Relaxed point defects in LiNbO3 (R-3)

Each is one defect in a periodic cell, named by the atoms that it adds and removes. Nearby atoms may have rearranged, and its site needn't be the most stable one. Unless it was free, the lattice is the bulk crystal's, which may come from another functional.

One O vacancy (Li16Nb16O47), relaxed in r2SCAN:
79
Lattice="5.209 9.0223 0 0 -18.0447 0 0 6.0149 -9.4789" pbc="T T T"
Li 0.063 -9.011 -9.158
Li 2.683 -4.592 -9.104
Li 0.067 -0.013 -9.128
Li 2.677 4.487 -9.14
O 1.115 -10.699 -8.193
O 0.968 -7.36 -8.17
O 3.698 -6.185 -8.17
O 0.752 -4.632 -8.191
O 3.596 -2.843 -8.206
O 1.106 -1.669 -8.21
O 3.357 -0.103 -8.209
O 0.973 1.67 -8.193
O 3.705 2.854 -8.189
O 0.758 4.397 -8.197
O 3.584 6.183 -8.205
O 3.355 8.918 -8.194
Nb 0.083 -12.073 -7.418
Nb 2.668 -7.565 -7.397
Nb 0.078 -3.046 -7.437
Nb 2.682 1.476 -7.424
Nb 2.694 -1.536 -6.785
Nb 0.063 2.958 -6.768
Nb 2.687 7.474 -6.764
Nb 0.076 -6.045 -6.747
O 2.008 -8.997 -5.978
O 1.777 -6.257 -5.965
O 4.615 -4.478 -5.991
O 1.678 -2.923 -6.008
O 4.391 -1.736 -5.996
O 2.01 0.031 -5.993
O 4.241 1.607 -5.976
O 1.772 2.754 -5.985
O 4.622 4.562 -5.985
O 1.673 6.101 -5.972
O 4.395 7.259 -5.988
O 4.252 10.615 -5.968
Li 0.073 -9.065 -5.051
Li 2.585 4.36 -5.066
Li 2.745 -4.584 -5.044
Li 0.032 -0.069 -5.049
Li 0.39 -3.016 -4.499
Li 0.083 -12.058 -4.365
Li 2.701 -7.528 -4.368
Li 2.603 1.353 -4.449
O 1.096 -13.637 -3.505
O 0.936 -10.341 -3.464
O 3.737 -9.31 -3.509
O 1.147 -4.62 -3.494
O 0.999 -1.353 -3.495
O 3.69 -0.121 -3.451
O 0.758 1.412 -3.482
O 3.615 3.447 -3.475
O 0.717 -7.551 -3.447
O 3.603 -5.814 -3.434
O 3.389 -3.083 -3.445
Nb 0.156 -15.035 -2.69
Nb 0.09 -5.936 -2.687
Nb 2.668 -1.523 -2.66
Nb 2.569 -10.524 -2.596
Nb 0.018 -0.039 -2.06
Nb 0.001 -8.961 -2.027
Nb 2.74 -4.531 -2.031
Nb 2.697 4.572 -1.957
O 4.546 -7.505 -1.287
O 1.645 -5.869 -1.261
O 2.029 -2.946 -1.25
O 1.737 -0.225 -1.272
O 4.55 1.635 -1.254
O 1.579 3.135 -1.256
O 1.706 -9.252 -1.227
O 4.408 -4.716 -1.221
O 4.234 -1.336 -1.225
O 4.428 4.407 -1.249
O 4.238 7.605 -1.246
O 1.991 -11.932 -1.135
Li 0.078 -12.003 -0.295
Li 2.69 -7.529 -0.33
Li 0.119 -2.992 -0.341
Li 2.606 1.491 -0.327
